Relaxed crystal structures

Ba3In(BO3)3 (R-3), relaxed in HSE06:
{"group": "R-3", "cell": {"a": 12.803, "c": 9.388}, "sites": [["Ba", "18f", 0.3722, 0.1365, 0.9715], ["In", "3a", 0, 0, 0], ["In", "3b", 0, 0, 0.5], ["B", "18f", 0.1863, 0.1325, 0.7647], ["O", "18f", 0.1496, 0.0348, 0.8556], ["O", "18f", 0.2572, 0.248, 0.8119], ["O", "18f", 0.1612, 0.113, 0.6202]]}

Ba12H5F19 (P-42m), relaxed in HSE06:
{"group": "P-42m", "cell": {"a": 6.224, "c": 18.683}, "sites": [["Ba", "4n", 0.2501, 0.2501, 0.0861], ["Ba", "4n", 0.2497, 0.2497, 0.7489], ["Ba", "4n", 0.2513, 0.2513, 0.4166], ["H", "1a", 0, 0, 0], ["H", "1d", 0.5, 0.5, 0], ["H", "2e", 0.5, 0, 0], ["H", "1c", 0, 0, 0.5], ["F", "1b", 0.5, 0.5, 0.5], ["F", "2f", 0.5, 0, 0.5], ["F", "2g", 0, 0, 0.1683], ["F", "2h", 0.5, 0.5, 0.1682], ["F", "4m", 0, 0.5, 0.1683], ["F", "2g", 0, 0, 0.3345], ["F", "2h", 0.5, 0.5, 0.3334], ["F", "4m", 0, 0.5, 0.3339]]}

Ba12H5I12F7 (P222), relaxed in HSE06:
{"group": "P222", "cell": {"a": 19.809, "b": 6.615, "c": 8.088}, "sites": [["Ba", "4u", 0.0833, 0.2538, 0.1692], ["Ba", "4u", 0.2501, 0.2543, 0.8312], ["Ba", "4u", 0.4172, 0.2513, 0.1683], ["I", "4u", 0.0834, 0.2455, 0.6578], ["I", "4u", 0.2501, 0.2451, 0.3409], ["I", "4u", 0.4159, 0.248, 0.6551], ["H", "1a", 0, 0, 0], ["H", "2i", 0.1666, 0, 0], ["H", "2i", 0.3335, 0, 0], ["F", "1b", 0.5, 0, 0], ["F", "1c", 0, 0.5, 0], ["F", "1e", 0.5, 0.5, 0], ["F", "2k", 0.1667, 0.5, 0], ["F", "2k", 0.3341, 0.5, 0]]}

Ba4Sr4Ca4H5F19 (P-42m), relaxed in HSE06:
{"group": "P-42m", "cell": {"a": 5.819, "c": 17.698}, "sites": [["Ca", "4n", 0.25, 0.25, 0.0768], ["Sr", "4n", 0.2499, 0.2499, 0.768], ["Ba", "4n", 0.2505, 0.2505, 0.407], ["H", "1a", 0, 0, 0], ["H", "1d", 0.5, 0.5, 0], ["H", "2e", 0.5, 0, 0], ["H", "1c", 0, 0, 0.5], ["F", "1b", 0.5, 0.5, 0.5], ["F", "2f", 0.5, 0, 0.5], ["F", "2g", 0, 0, 0.1505], ["F", "2h", 0.5, 0.5, 0.1504], ["F", "4m", 0, 0.5, 0.1505], ["F", "2g", 0, 0, 0.3146], ["F", "2h", 0.5, 0.5, 0.3139], ["F", "4m", 0, 0.5, 0.3145]]}

Ba4Sr4Ca4H5F19 (P3m1), relaxed in HSE06:
{"group": "P3m1", "cell": {"a": 8.315, "c": 10.062}, "sites": [["Ca", "1a", 0, 0, 0], ["Ca", "3d", 0.4981, 0.5019, -0.0001], ["Sr", "1c", "2/3", "1/3", 0.3112], ["Sr", "3d", 0.1665, 0.8335, 0.3111], ["Ba", "1b", "1/3", "2/3", 0.6631], ["Ba", "3d", 0.8332, 0.1668, 0.6649], ["H", "1c", "2/3", "1/3", 0.0645], ["F", "3d", 0.1674, 0.8326, 0.0657], ["F", "1a", 0, 0, 0.2279], ["F", "3d", 0.5001, 0.4999, 0.2284], ["F", "1b", "1/3", "2/3", 0.3915], ["F", "3d", 0.8334, 0.1666, 0.3922], ["F", "1c", "2/3", "1/3", 0.564], ["F", "3d", 0.1665, 0.8335, 0.5634], ["F", "1a", 0, 0, 0.7681], ["F", "3d", 0.4995, 0.5005, 0.7678], ["H", "1b", "1/3", "2/3", 0.9303], ["H", "3d", 0.8331, 0.1669, 0.932]]}

Ba4Sr4Ca4H5F19 (C2), relaxed in HSE06:
{"group": "C2", "cell": {"a": 11.251, "b": 6.501, "c": 14.716, "beta": 90.09}, "sites": [["Ba", "4c", 0.166, 0, 0.6251], ["Ba", "4c", 0.1669, 0.0002, 0.1259], ["Sr", "4c", 0.1661, 0.0002, 0.3736], ["Sr", "4c", 0.1665, 0, 0.8727], ["Ca", "2a", 0, 0.4995, 0], ["Ca", "2b", 0, 0.4928, 0.5], ["Ca", "4c", 0.0003, 0.5019, 0.2502], ["H", "2a", 0, 0.0965, 0], ["H", "4c", 0.2027, 0.7021, 0.0001], ["H", "4c", 0.2043, 0.701, 0.5005], ["F", "2b", 0, 0.102, 0.5], ["F", "4c", 0.0005, 0.0957, 0.2505], ["F", "4c", 0.0101, 0.7407, 0.377], ["F", "4c", 0.0096, 0.7418, 0.8753], ["F", "4c", 0.1157, 0.3643, 0.8741], ["F", "4c", 0.1164, 0.3648, 0.374], ["F", "4c", 0.1258, 0.3938, 0.1254], ["F", "4c", 0.1261, 0.3942, 0.626], ["F", "4c", 0.2, 0.701, 0.2506], ["F", "4c", 0.1999, 0.7022, 0.75]]}
